Relaxed structures: BeCd4Se5

In BeCd4Se5, one Se atom in 15 (next to 4 Cd) was replaced by P or As. All runs used one cell of 30 atoms, in which the atoms and the lattice relaxed.

BeCd4Se5 (I-4), relaxed in r2SCAN+D3(BJ)-ATM:
{"group": "I-4", "cell": {"a": 9.301, "c": 5.93}, "sites": [["Be", "2a", 0, 0, 0], ["Cd", "8g", 0.1037, 0.7096, 0.5003], ["Se", "2d", 0, 0.5, 0.75], ["Se", "8g", 0.085, 0.18, 0.2157]]}

P substituting for Se (next to 4 Cd) in BeCd4Se5 (I-4), 1 in 15, spin-polarized, relaxed in r2SCAN:
{"group": "I-4", "cell": {"a": 9.329, "c": 17.786}, "sites": [["Be", "2c", 0, 0.5, 0.25], ["Be", "4f", 0, 0.5, 0.5837], ["Cd", "8g", 0.0976, 0.8003, 0.4213], ["Cd", "8g", 0.1045, 0.79, 0.0836], ["Cd", "8g", 0.105, 0.7908, 0.7498], ["P", "2b", 0, 0, 0.5], ["Se", "4e", 0, 0, 0.1666], ["Se", "8g", 0.0826, 0.3194, 0.3225], ["Se", "8g", 0.0852, 0.3204, 0.989], ["Se", "8g", 0.0853, 0.319, 0.6553]]}

P substituting for Se (next to 4 Cd) in BeCd4Se5 (I-4), 1 in 15, spin-polarized, relaxed in PBEsol (doubtful):
{"group": "I-4", "cell": {"a": 9.253, "c": 17.621}, "sites": [["Be", "2c", 0, 0.5, 0.25], ["Be", "4f", 0, 0.5, 0.584], ["Cd", "8g", 0.0972, 0.8005, 0.4216], ["Cd", "8g", 0.1046, 0.7907, 0.7496], ["Cd", "8g", 0.1048, 0.79, 0.0837], ["P", "2b", 0, 0, 0.5], ["Se", "4e", 0, 0, 0.1666], ["Se", "8g", 0.0824, 0.3192, 0.3225], ["Se", "8g", 0.085, 0.3205, 0.989], ["Se", "8g", 0.0859, 0.3186, 0.6552]]}

P substituting for Se (next to 4 Cd) in BeCd4Se5 (I-4), 1 in 15, spin-polarized, relaxed in r2SCAN+D3(BJ)-ATM:
{"group": "I-4", "cell": {"a": 9.289, "c": 17.712}, "sites": [["Be", "2c", 0, 0.5, 0.25], ["Be", "4f", 0, 0.5, 0.5837], ["Cd", "8g", 0.0978, 0.8001, 0.4213], ["Cd", "8g", 0.1046, 0.7898, 0.0837], ["Cd", "8g", 0.105, 0.7907, 0.7497], ["P", "2b", 0, 0, 0.5], ["Se", "4e", 0, 0, 0.1666], ["Se", "8g", 0.0823, 0.3193, 0.3224], ["Se", "8g", 0.0851, 0.3204, 0.9889], ["Se", "8g", 0.0853, 0.319, 0.6552]]}

As substituting for Se (next to 4 Cd) in BeCd4Se5 (I-4), 1 in 15, spin-polarized, relaxed in r2SCAN:
{"group": "I-4", "cell": {"a": 9.386, "c": 17.696}, "sites": [["As", "2b", 0, 0, 0.5], ["Be", "2c", 0, 0.5, 0.25], ["Be", "4f", 0, 0.5, 0.5845], ["Cd", "8g", 0.1045, 0.7886, 0.4222], ["Cd", "8g", 0.1058, 0.7912, 0.7501], ["Cd", "8g", 0.1065, 0.7913, 0.0848], ["Se", "4e", 0, 0, 0.1672], ["Se", "8g", 0.0786, 0.3179, 0.9876], ["Se", "8g", 0.082, 0.3193, 0.3226], ["Se", "8g", 0.0843, 0.3178, 0.6553]]}

As substituting for Se (next to 4 Cd) in BeCd4Se5 (I-4), 1 in 15, spin-polarized, relaxed in PBEsol:
{"group": "I-4", "cell": {"a": 9.272, "c": 17.677}, "sites": [["As", "2d", 0, 0.5, 0.75], ["Be", "2b", 0, 0, 0.5], ["Be", "4e", 0, 0, 0.1662], ["Cd", "8g", 0.1004, 0.2939, 0.6689], ["Cd", "8g", 0.1036, 0.2911, 0.9997], ["Cd", "8g", 0.1055, 0.2908, 0.3337], ["Se", "4f", 0, 0.5, 0.0834], ["Se", "8g", 0.0833, 0.82, 0.2389], ["Se", "8g", 0.0845, 0.8201, 0.5718], ["Se", "8g", 0.0859, 0.8197, 0.9055]]}

As substituting for Se (next to 4 Cd) in BeCd4Se5 (I-4), 1 in 15, spin-polarized, relaxed in r2SCAN+D3(BJ)-ATM:
{"group": "I-4", "cell": {"a": 9.344, "c": 17.628}, "sites": [["As", "2b", 0, 0, 0.5], ["Be", "2c", 0, 0.5, 0.25], ["Be", "4f", 0, 0.5, 0.5845], ["Cd", "8g", 0.1045, 0.7886, 0.4221], ["Cd", "8g", 0.1058, 0.791, 0.7501], ["Cd", "8g", 0.1066, 0.791, 0.0849], ["Se", "4e", 0, 0, 0.1672], ["Se", "8g", 0.0784, 0.3179, 0.9876], ["Se", "8g", 0.0818, 0.3193, 0.3225], ["Se", "8g", 0.0842, 0.3178, 0.6552]]}

As substituting for Se (next to 4 Cd) in BeCd4Se5 (I-4), 1 in 15, spin-polarized, relaxed in HSE06:
{"group": "I-4", "cell": {"a": 9.413, "c": 17.661}, "sites": [["As", "2d", 0, 0.5, 0.75], ["Be", "2b", 0, 0, 0.5], ["Be", "4e", 0, 0, 0.1649], ["Cd", "8g", 0.1056, 0.2914, 0], ["Cd", "8g", 0.106, 0.2913, 0.3353], ["Cd", "8g", 0.1071, 0.2847, 0.6728], ["Se", "4f", 0, 0.5, 0.0826], ["Se", "8g", 0.077, 0.8173, 0.2366], ["Se", "8g", 0.0815, 0.8194, 0.5728], ["Se", "8g", 0.0846, 0.8175, 0.9051]]}
